Relaxed structures from a DFT study of gaseous TiHF3; name: trifluorohydridotitanium

They can include metastable forms and fragments. An ion may have rearranged or come apart. Learned potentials proposed many of the starting structures.

The cation of TiHF3 (3 F, 1 H and 1 Ti atoms, charge +1, doublet), relaxed in ωB97X-D3(BJ):
5
pbc="F F F"
Ti -0.546 -0.621 -0.105
H 0.972 1.778 0.502
F 0.192 1.254 0.489
F 0.177 -1.806 0.931
F -0.796 -0.606 -1.818

The anion of TiHF3 (3 F, 1 H and 1 Ti atoms, charge -1, doublet), relaxed in ωB97X-D3(BJ):
5
pbc="F F F"
Ti -0.059 -0.013 0.02
H 1.163 -1.064 -0.738
F 0.521 1.762 0.23
F -0.213 -0.709 1.73
F -1.413 0.023 -1.243
